Relaxed structures: NbB2 on InGaAs2(001)

The contact is strained to fit the semiconductor's face, in one or more orientations, and the learned potential PET-MAD chose the terminations. DFT then relaxed each cell, with the semiconductor's middle held.

A periodic cell with two interfaces (As57B100Ga24In24Nb60), relaxed in r2SCAN:
265
Lattice="4.1541 8.3083 0 -8.3083 8.3083 0 -0.1188 -5.2524 40.8117" pbc="T T T"
As -2.077 4.154 0
As 2.077 4.154 0
As -6.231 8.308 0
As -2.077 8.308 0
As 2.077 8.308 0
As -2.077 12.462 0
In -2.077 2.077 1.597
In -6.231 6.231 1.597
In -2.077 6.231 1.597
In 2.077 6.231 1.597
In -6.231 10.385 1.597
In -2.077 10.385 1.597
As 0 2.077 3.195
As -4.154 6.231 3.195
As 0 6.231 3.195
As -4.154 10.385 3.195
As 0 10.385 3.195
As -4.154 14.54 3.195
Ga 0 0 4.557
Ga -4.154 4.154 4.557
Ga 0 4.154 4.557
Ga -4.154 8.308 4.557
Ga 0 8.308 4.557
Ga -4.154 12.462 4.557
As 2.112 4.086 5.912
As -2.103 4.224 5.893
As -6.207 8.261 5.942
As 2.09 8.258 5.878
As -2.118 8.365 5.923
As -2.08 12.472 5.978
In -2.143 2.084 7.349
In 2.273 6.171 7.462
In -2.237 6.302 7.512
In -6.12 10.325 7.549
In -6.157 6.232 7.635
In -2.24 10.394 7.606
As 0.031 6.232 8.779
As -0.054 2.103 8.885
As -0.017 10.342 9.011
As -4.079 14.422 9.25
As -4.127 6.267 9.383
As -4.215 10.309 9.399
Ga -0.105 4.213 10.142
Ga -0.104 0.054 10.233
Ga 0.303 8.212 10.177
Ga -4.058 4.008 10.494
Ga -4.298 12.331 10.952
Ga -4.144 8.315 11.068
As 1.734 4.699 11.587
As -1.942 3.861 11.707
As 2.168 8.394 11.956
As 1.198 1.058 12.125
As -6.452 5.972 12.236
As -0.931 7.437 12.16
As -1.547 10.937 12.157
Nb -0.965 2.124 13.601
Nb 2.036 3.073 13.648
Nb 1.231 6.382 13.608
Nb -0.063 -1.052 13.662
Nb -4.596 4.64 13.671
Nb -1.734 5.486 13.725
Nb -5.401 8.061 13.672
Nb -2.577 8.814 13.671
Nb 0.347 9.605 13.686
Nb -3.359 12.182 13.678
B 3.067 5.129 14.447
B -4.429 10.129 14.45
B 0.984 0.967 14.516
B -2.757 3.393 14.496
B 0.146 4.255 14.482
B -6.476 5.948 14.467
B -3.564 6.73 14.468
B -0.679 7.575 14.539
B -1.514 10.895 14.516
B -1.929 0.113 14.559
B 1.606 4.701 15.337
B -5.02 6.326 15.348
B -3.787 13.851 15.34
B -0.461 0.522 15.385
B -4.213 2.994 15.365
B -1.299 3.811 15.358
B -2.138 7.188 15.384
B 0.765 8.016 15.394
B -5.86 9.672 15.365
B -2.975 10.516 15.358
Nb -2.347 1.758 16.311
Nb 0.562 2.59 16.276
Nb -6.073 4.269 16.298
Nb -3.166 5.069 16.302
Nb -0.256 5.936 16.294
Nb 2.651 6.771 16.297
Nb -6.9 7.576 16.297
Nb -3.999 8.422 16.288
Nb -1.103 9.265 16.317
Nb -4.835 11.777 16.282
B -0.463 0.519 17.19
B -4.213 3.015 17.184
B -1.299 3.836 17.177
B 1.611 4.685 17.169
B -5.037 6.34 17.172
B -2.136 7.17 17.188
B 0.772 8.004 17.198
B -5.867 9.672 17.177
B -2.97 10.505 17.178
B -3.788 13.827 17.17
B -1.923 0.107 18.079
B 0.987 0.942 18.065
B -2.755 3.429 18.07
B 0.155 4.258 18.062
B 3.065 5.101 18.062
B -6.491 5.928 18.06
B -3.589 6.758 18.067
B -0.681 7.586 18.076
B -4.418 10.089 18.061
B -1.515 10.914 18.062
Nb -0.054 -1.136 18.98
Nb -3.796 1.366 18.985
Nb -0.884 2.189 18.982
Nb 2.025 3.024 18.977
Nb -4.621 4.674 18.975
Nb -1.715 5.503 18.98
Nb 1.188 6.328 18.982
Nb -5.452 8.011 18.977
Nb -2.552 8.839 18.981
Nb -3.384 12.162 18.98
B -1.926 0.11 19.862
B 0.984 0.942 19.856
B -2.754 3.433 19.858
B 0.155 4.262 19.855
B 3.063 5.096 19.86
B -6.491 5.923 19.854
B -3.586 6.757 19.857
B -0.68 7.589 19.858
B -4.417 10.081 19.854
B -1.513 10.915 19.857
B -5.87 9.663 20.749
B -0.469 0.525 20.755
B -4.212 3.021 20.755
B -1.298 3.851 20.754
B 1.607 4.678 20.752
B -7.948 5.509 20.756
B -5.042 6.339 20.75
B -2.134 7.172 20.751
B 0.778 8 20.755
B -2.966 10.496 20.751
Nb -2.342 1.778 21.634
Nb 0.569 2.595 21.627
Nb -6.081 4.253 21.634
Nb -3.168 5.09 21.633
Nb -0.26 5.923 21.626
Nb 2.646 6.764 21.635
Nb -6.907 7.591 21.628
Nb -4.001 8.422 21.625
Nb -1.099 9.249 21.638
Nb -4.832 11.736 21.626
B -0.472 0.526 22.543
B -4.209 3.018 22.546
B -1.3 3.848 22.545
B 1.604 4.685 22.543
B -7.949 5.507 22.542
B -5.04 6.325 22.54
B -2.13 7.17 22.538
B 0.775 8.017 22.547
B -5.87 9.659 22.541
B -2.965 10.499 22.545
B -1.922 0.12 23.432
B 0.987 0.938 23.428
B -5.664 2.606 23.432
B -2.758 3.432 23.434
B 0.156 4.265 23.432
B 3.055 5.098 23.433
B -6.493 5.913 23.432
B -3.59 6.747 23.425
B -0.676 7.596 23.427
B -4.423 10.077 23.428
Nb -0.052 -1.153 24.286
Nb -3.794 1.382 24.342
Nb -0.89 2.199 24.304
Nb 2.016 3.022 24.319
Nb -4.62 4.665 24.33
Nb -1.724 5.497 24.303
Nb 1.178 6.354 24.326
Nb -5.44 7.983 24.311
Nb -2.547 8.831 24.302
Nb -3.378 12.164 24.311
B -1.925 0.124 25.249
B 0.996 0.927 25.23
B -3.592 6.737 25.236
B -0.675 7.604 25.238
B -5.666 2.604 25.26
B -2.758 3.439 25.267
B 0.155 4.282 25.259
B 3.051 5.101 25.262
B -6.496 5.896 25.27
B -4.423 10.069 25.25
B -0.45 0.53 26.089
B -1.292 3.869 26.1
B 1.599 4.711 26.144
B -2.132 7.168 26.056
B 0.772 8.05 26.138
B -5.864 9.634 26.126
B -2.975 10.47 26.086
B -4.224 3.036 26.151
B -7.969 5.509 26.182
B -5.031 6.273 26.155
Nb -1.527 -1.507 26.913
Nb -6.872 7.571 26.884
Nb -4.874 11.706 26.924
Nb -2.285 1.821 26.988
Nb 0.599 2.609 26.95
Nb -6.133 4.208 26.972
Nb -3.12 5.115 26.966
Nb -0.281 5.999 26.997
Nb -4 8.345 26.98
Nb -1.152 9.241 26.952
As -0.368 0.456 28.322
As -4.205 3.026 28.437
As -1.118 3.874 28.526
As -3.178 10.503 28.494
As -2.135 7.205 28.664
As 2.055 3.057 29.132
As 1.221 6.784 29.097
As -5.491 7.576 29.107
In -6.266 5.115 29.967
In -2.43 0.868 30.281
In -2.139 5.265 30.684
In -2.314 9.125 30.693
In 1.944 1.036 30.779
In 2.013 5.037 30.806
As 0.124 -3.156 32.04
As -4.39 5.113 32.025
As -0.309 0.98 32.079
As -4.299 1.017 32.162
As -0.107 5.118 32.327
As -4.305 9.299 32.364
Ga -0.109 -1.1 33.447
Ga -4.281 3.111 33.487
Ga -4.304 7.139 33.542
Ga -4.203 11.452 33.55
Ga -0.172 2.993 33.571
Ga -0.109 7.238 33.585
As -2.159 -1.099 34.884
As -6.309 3.071 34.913
As -2.24 3.051 34.905
As 1.97 3.061 34.87
As -6.38 7.206 34.888
As -2.212 7.203 34.897
In -2.196 0.979 36.489
In 1.958 0.979 36.489
In -6.35 5.133 36.489
In -2.196 5.133 36.489
In 1.958 5.133 36.489
In -2.196 9.287 36.489
As -0.119 -3.175 38.086
As -4.273 0.979 38.086
As -0.119 0.979 38.086
As -4.273 5.133 38.086
As -0.119 5.133 38.086
As -4.273 9.287 38.086
Ga -0.119 -1.098 39.449
Ga -4.273 3.056 39.449
Ga -0.119 3.056 39.449
Ga -4.273 7.21 39.449
Ga -0.119 7.21 39.449
Ga -4.273 11.364 39.449

A periodic cell with two interfaces (As49B96Ga22In24Nb61), relaxed in r2SCAN:
252
Lattice="4.1541 8.3083 0 -8.3083 8.3083 0 0.0494 -1.6135 38.1726" pbc="T T T"
As -2.077 4.154 0
As 2.077 4.154 0
As -6.231 8.308 0
As -2.077 8.308 0
As 2.077 8.308 0
As -2.077 12.462 0
In -2.077 2.077 1.597
In -6.231 6.231 1.597
In -2.077 6.231 1.597
In 2.077 6.231 1.597
In -6.231 10.385 1.597
In -2.077 10.385 1.597
As 0 2.077 3.195
As -4.154 6.231 3.195
As 0 6.231 3.195
As -4.154 10.385 3.195
As 0 10.385 3.195
As -4.154 14.54 3.195
Ga 0 0 4.557
Ga -4.154 4.154 4.557
Ga 0 4.154 4.557
Ga -4.154 8.308 4.557
Ga 0 8.308 4.557
Ga -4.154 12.462 4.557
As -6.232 8.355 5.822
As 2.082 4.223 5.944
As -2.072 8.324 5.937
As -2.077 12.449 5.925
As -2.093 4.128 5.986
As 2.08 8.288 5.985
In -6.182 6.295 7.418
In -6.115 10.43 7.484
In -2.296 6.254 7.601
In -1.915 10.413 7.647
In -2.096 2.021 7.744
In 1.606 6.236 7.667
Ga -0.395 6.461 9.523
Ga -4.263 6.641 9.58
Ga -5.724 9.208 9.739
Ga -3.265 14.945 9.679
As -0.421 0.88 9.808
As 0.863 3.883 9.847
As 0.359 9.225 9.843
As -4.46 12.266 9.848
As -2.314 3.906 9.89
As -2.946 9.232 9.873
As -1.31 12.212 9.869
Nb -2.175 1.969 11.758
Nb 0.933 2.012 11.827
Nb -3.913 4.778 11.806
Nb -0.767 4.759 11.814
Nb -1.175 10.304 11.752
Nb -2.878 13.091 11.847
Nb 2.326 4.777 11.865
Nb -5.655 7.548 11.877
Nb -2.573 7.563 11.861
Nb 0.576 7.561 11.872
Nb 3.7 7.563 11.892
Nb -4.272 10.349 11.851
B -0.68 2.932 13.349
B -2.401 5.69 13.349
B 0.358 11.239 13.33
B -0.571 1.082 13.373
B -2.301 3.849 13.369
B 0.811 3.861 13.394
B -5.517 5.697 13.373
B 0.707 5.705 13.369
B -7.153 6.637 13.389
B -4.039 6.628 13.37
B -0.926 6.624 13.357
B 2.186 6.636 13.378
B -7.26 8.482 13.387
B -4.136 8.475 13.39
B -1.02 8.465 13.359
B 2.086 8.478 13.381
B -5.764 9.391 13.372
B -2.645 9.385 13.364
B 0.466 9.391 13.353
B -5.878 11.268 13.378
B -2.754 11.252 13.364
B -4.381 12.182 13.402
B -1.258 12.161 13.381
B -4.481 14.016 13.387
Nb -2.187 2.015 15.005
Nb 0.934 2.01 15.021
Nb -3.911 4.779 15.033
Nb -0.796 4.776 15.049
Nb -2.525 7.54 15.043
Nb -4.258 10.32 15.023
Nb -1.143 10.319 15.006
Nb 2.314 4.788 15.064
Nb -5.642 7.549 15.052
Nb 0.582 7.552 15.05
Nb 3.699 7.556 15.056
Nb -2.868 13.088 15.056
B 0.359 11.244 16.65
B -0.573 1.091 16.659
B -0.682 2.936 16.657
B -2.302 3.855 16.66
B 0.811 3.859 16.667
B -5.523 5.705 16.676
B -2.411 5.706 16.669
B 0.704 5.71 16.674
B -7.148 6.629 16.672
B -4.03 6.625 16.66
B -0.916 6.624 16.66
B 2.197 6.628 16.666
B -7.255 8.478 16.676
B -4.136 8.476 16.671
B -1.026 8.477 16.665
B 2.089 8.479 16.671
B -5.762 9.396 16.668
B -2.643 9.392 16.656
B 0.47 9.396 16.654
B -5.872 11.247 16.664
B -2.756 11.245 16.658
B -4.38 12.165 16.666
B -1.261 12.164 16.66
B -4.488 14.018 16.677
Nb -2.179 2.011 18.306
Nb 0.931 2.013 18.303
Nb -3.914 4.787 18.321
Nb -0.8 4.784 18.315
Nb 2.316 4.78 18.313
Nb -5.644 7.549 18.317
Nb -2.528 7.554 18.313
Nb 0.584 7.556 18.307
Nb 3.7 7.553 18.311
Nb -4.258 10.319 18.308
Nb -1.144 10.323 18.298
Nb -2.877 13.088 18.317
B -0.572 1.093 19.953
B -0.68 2.938 19.96
B -2.301 3.857 19.963
B 0.809 3.86 19.961
B -5.526 5.705 19.965
B -2.414 5.71 19.963
B 0.701 5.71 19.963
B -7.151 6.629 19.955
B -4.034 6.625 19.952
B -0.917 6.628 19.956
B 2.193 6.632 19.95
B -7.254 8.475 19.952
B -4.141 8.473 19.954
B -1.027 8.479 19.952
B 2.088 8.477 19.953
B -5.765 9.394 19.954
B -2.647 9.395 19.953
B 0.466 9.399 19.96
B -5.874 11.245 19.951
B -2.754 11.245 19.954
B 0.359 11.247 19.957
B -4.382 12.165 19.958
B -1.262 12.167 19.96
B -4.492 14.02 19.956
Nb -2.181 2.017 21.585
Nb 0.924 2.012 21.584
Nb -3.909 4.778 21.599
Nb -0.809 4.789 21.602
Nb 2.313 4.787 21.579
Nb -5.643 7.542 21.593
Nb -2.536 7.559 21.583
Nb 0.581 7.56 21.57
Nb 3.699 7.565 21.582
Nb -4.257 10.301 21.566
Nb -1.154 10.33 21.575
Nb -2.869 13.088 21.586
B -3.796 2.932 23.247
B 0.691 5.729 23.221
B -7.142 6.622 23.217
B -4.041 6.619 23.229
B 2.182 6.665 23.202
B -1.016 8.498 23.238
B 2.089 8.498 23.242
B -2.666 9.4 23.25
B -5.87 11.237 23.224
B -2.758 11.232 23.216
B -4.376 12.143 23.223
B -4.477 14.029 23.219
B -0.559 1.087 23.263
B -0.68 2.937 23.25
B 0.807 3.846 23.254
B -2.296 3.853 23.278
B -5.521 5.691 23.263
B -2.398 5.707 23.281
B -0.921 6.638 23.253
B -7.253 8.471 23.269
B -4.153 8.467 23.281
B -5.767 9.37 23.254
B 0.458 9.423 23.251
B -1.263 12.162 23.257
Nb 2.297 4.845 24.655
Nb -2.523 7.553 24.726
Nb 0.61 7.552 24.733
Nb -4.279 10.369 24.747
Nb -2.175 2.01 24.813
Nb 0.957 2.011 24.775
Nb -3.898 4.777 24.823
Nb -0.745 4.767 24.844
Nb 3.73 7.51 24.75
Nb -1.188 10.339 24.827
Nb -2.907 13.068 24.763
Nb -5.664 7.482 24.854
As -3.757 2.837 26.739
As -0.498 2.753 26.734
As 1.018 5.943 26.683
As -3.842 6.757 26.729
As -7.486 6.478 26.781
As -2.899 11.161 26.806
In -5.671 11.774 27.101
Nb -5.413 4.827 27.165
In 2.178 8.593 27.476
In -1.697 8.667 27.46
In -6.088 8.812 27.585
In -1.496 5.016 27.874
As 0.063 0.507 29.321
As -3.98 8.771 29.311
As -3.879 4.668 29.446
As 0.176 8.718 29.361
As 2.869 4.464 29.508
As 0.351 4.574 29.792
In -2.607 13.045 29.771
Ga -4.014 6.778 30.795
Ga -4.385 10.724 30.77
Ga 0.039 10.823 30.752
Ga -4.103 15.2 30.847
Ga -0.047 2.434 30.928
Ga 0.128 6.752 30.929
As -2.13 10.878 32.115
As -6.115 6.724 32.219
As -1.981 6.717 32.24
As -2.121 2.521 32.251
As 2.2 6.719 32.275
As -6.297 10.791 32.315
In -2.028 4.618 33.85
In 2.127 4.618 33.85
In -6.182 8.772 33.85
In -2.028 8.772 33.85
In 2.127 8.772 33.85
In -2.028 12.926 33.85
As 0.049 0.464 35.447
As -4.105 4.618 35.447
As 0.049 4.618 35.447
As -4.105 8.772 35.447
As 0.049 8.772 35.447
As -4.105 12.926 35.447
Ga 0.049 2.541 36.81
Ga -4.105 6.695 36.81
Ga 0.049 6.695 36.81
Ga -4.105 10.849 36.81
Ga 0.049 10.849 36.81
Ga -4.105 15.003 36.81

A periodic cell with two interfaces (As48B79Ga20In20Nb48), relaxed in r2SCAN:
215
Lattice="4.1541 8.3083 0 -8.3083 4.1541 0 -1.5143 -0.5713 40.6801" pbc="T T T"
As -6.231 4.154 0
As -2.077 4.154 0
As 2.077 4.154 0
As -2.077 8.308 0
As 2.077 8.308 0
In -2.077 2.077 1.597
In -6.231 6.231 1.597
In -2.077 6.231 1.597
In 2.077 6.231 1.597
In -2.077 10.385 1.597
As -4.154 2.077 3.195
As 0 2.077 3.195
As -4.154 6.231 3.195
As 0 6.231 3.195
As -4.154 10.385 3.195
Ga -8.308 4.154 4.557
Ga -4.154 4.154 4.557
Ga 0 4.154 4.557
Ga -4.154 8.308 4.557
Ga 0 8.308 4.557
As -6.254 4.184 5.914
As -2.077 4.15 5.902
As -6.209 8.272 5.914
As 2.103 8.251 5.933
As -2.103 8.36 5.933
In -1.927 2.053 7.474
In -2.227 6.247 7.471
In 2.241 6.153 7.549
In -2.241 10.456 7.55
In -6.231 6.227 7.572
As -4.135 2.154 8.857
As -0.019 6.142 8.854
As 0.043 1.973 9.254
As -4.195 6.323 9.251
As -4.154 10.378 9.377
Ga -0.001 8.301 10.02
Ga -0.206 4.167 10.349
Ga -3.946 4.131 10.352
Ga -8.358 4.091 10.964
Ga -4.102 8.351 10.961
As -1.769 7.707 11.474
As 1.771 8.896 11.47
As -5.334 2.916 12.142
As 1.188 5.374 12.14
As -2.072 4.145 12.165
As -6.23 6.22 12.197
Nb 0.043 3.161 13.547
Nb -4.188 5.127 13.543
Nb -3.117 2.011 13.553
Nb -7.287 4.126 13.575
Nb -1.03 6.28 13.555
Nb 2.137 7.351 13.579
Nb -5.17 8.315 13.573
Nb -2.128 9.249 13.585
B -1.013 1.107 14.315
B -3.135 7.182 14.315
B -4.152 10.375 14.325
B -5.22 3.078 14.382
B 1.072 5.212 14.38
B -6.227 6.221 14.38
B 0.004 8.299 14.371
B -3.688 3.606 15.241
B -0.462 4.681 15.242
B -7.788 5.729 15.246
B -4.67 6.713 15.243
B -1.559 7.752 15.262
B 1.566 8.844 15.261
B -5.685 9.859 15.253
B -2.619 10.893 15.257
Nb -1.56 2.614 16.142
Nb -2.596 5.674 16.142
Nb -5.703 4.668 16.172
Nb 0.538 6.744 16.164
Nb -6.746 7.778 16.172
Nb -3.643 8.799 16.152
Nb -0.527 9.852 16.168
Nb -4.665 11.951 16.154
B -3.639 3.618 17.018
B -0.509 4.67 17.018
B -7.79 5.718 17.038
B -4.667 6.725 17.037
B -1.561 7.759 17.042
B 1.567 8.838 17.043
B -5.696 9.861 17.045
B -2.606 10.89 17.044
B -1.043 1.065 17.922
B -5.2 3.105 17.941
B -2.076 4.145 17.927
B 1.051 5.183 17.941
B -6.23 6.222 17.942
B -3.107 7.225 17.922
B 0.004 8.297 17.942
B -4.152 10.374 17.938
Nb -3.118 2.077 18.837
Nb 0.001 3.121 18.83
Nb -7.273 4.147 18.833
Nb -4.151 5.168 18.83
Nb -1.03 6.214 18.832
Nb 2.083 7.264 18.828
Nb -5.183 8.293 18.834
Nb -2.076 9.332 18.824
B -1.034 1.042 19.711
B -5.196 3.1 19.714
B -2.073 4.148 19.706
B 1.045 5.187 19.714
B -6.23 6.222 19.712
B -3.113 7.248 19.707
B 0.003 8.297 19.707
B -4.148 10.372 19.71
B -3.638 3.624 20.613
B -0.515 4.669 20.611
B -7.79 5.708 20.615
B -4.673 6.731 20.612
B -1.558 7.772 20.605
B 1.558 8.823 20.611
B -5.709 9.854 20.613
B -2.599 10.89 20.61
Nb -1.56 2.583 21.484
Nb -5.712 4.669 21.486
Nb -2.605 5.7 21.489
Nb 0.528 6.746 21.49
Nb -6.754 7.779 21.488
Nb -3.642 8.81 21.488
Nb -0.517 9.846 21.489
Nb -4.665 11.934 21.483
B -3.636 3.622 22.387
B -0.519 4.671 22.39
B -7.788 5.702 22.401
B -4.681 6.739 22.386
B -1.557 7.776 22.381
B 1.568 8.821 22.384
B -5.711 9.855 22.386
B -2.594 10.889 22.389
B -1.028 1.028 23.286
B -5.204 3.099 23.28
B -2.071 4.15 23.28
B 1.034 5.186 23.282
B -6.243 6.215 23.291
B -3.112 7.261 23.281
B -0.003 8.295 23.281
B -4.149 10.37 23.284
Nb -3.13 2.052 24.157
Nb -0.01 3.123 24.196
Nb -7.262 4.122 24.194
Nb -4.145 5.194 24.157
Nb -1.043 6.227 24.176
Nb 2.063 7.263 24.156
Nb -5.173 8.293 24.154
Nb -2.077 9.329 24.178
B -1.036 1.038 25.096
B -5.191 3.087 25.073
B -2.081 4.16 25.075
B 1.031 5.194 25.076
B -6.235 6.211 25.097
B -3.122 7.258 25.085
B 0.007 8.298 25.079
B -4.147 10.357 25.085
B -2.578 0.521 25.939
B -3.635 3.625 25.905
B -4.694 6.726 25.94
B -5.716 9.852 25.931
B -6.738 2.543 26.002
B -0.531 4.704 26.003
B -7.79 5.696 26
B -1.563 7.783 25.952
Nb -4.62 1.561 26.77
Nb -1.571 2.657 26.814
Nb -8.805 3.61 26.761
Nb -5.693 4.585 26.809
Nb -2.642 5.695 26.778
Nb 0.536 6.774 26.772
Nb -6.775 7.785 26.757
Nb -3.664 8.773 26.802
As -5.746 9.863 28.143
As -2.47 0.526 28.237
As -4.804 6.706 28.231
As -1.549 7.781 28.17
As -3.622 3.618 28.364
As -0.005 3.386 28.887
As -7.215 3.784 28.871
In -3.468 9.778 30.11
In 0.485 5.536 30.313
In -3.558 1.731 30.489
In -3.633 5.5 30.463
In -7.756 5.649 30.567
As -5.613 9.808 31.852
As -1.519 5.71 32.031
As -1.553 9.78 31.99
As -1.522 1.509 32.136
As -5.667 5.667 32.123
Ga -5.693 3.554 33.408
Ga -1.505 3.611 33.434
Ga 2.613 7.667 33.365
Ga -5.63 7.807 33.369
Ga -1.51 7.759 33.413
As -7.776 3.57 34.751
As -3.603 3.581 34.762
As 0.597 3.599 34.75
As 0.563 7.722 34.76
As -3.582 7.752 34.766
In -3.591 1.506 36.357
In -7.745 5.66 36.357
In -3.591 5.66 36.357
In 0.563 5.66 36.357
In -3.591 9.814 36.357
As -1.514 1.506 37.955
As -5.668 5.66 37.955
As -1.514 5.66 37.955
As -5.668 9.814 37.955
As -1.514 9.814 37.955
Ga -5.668 3.583 39.317
Ga -1.514 3.583 39.317
Ga -5.668 7.737 39.317
Ga -1.514 7.737 39.317
Ga 2.64 7.737 39.317
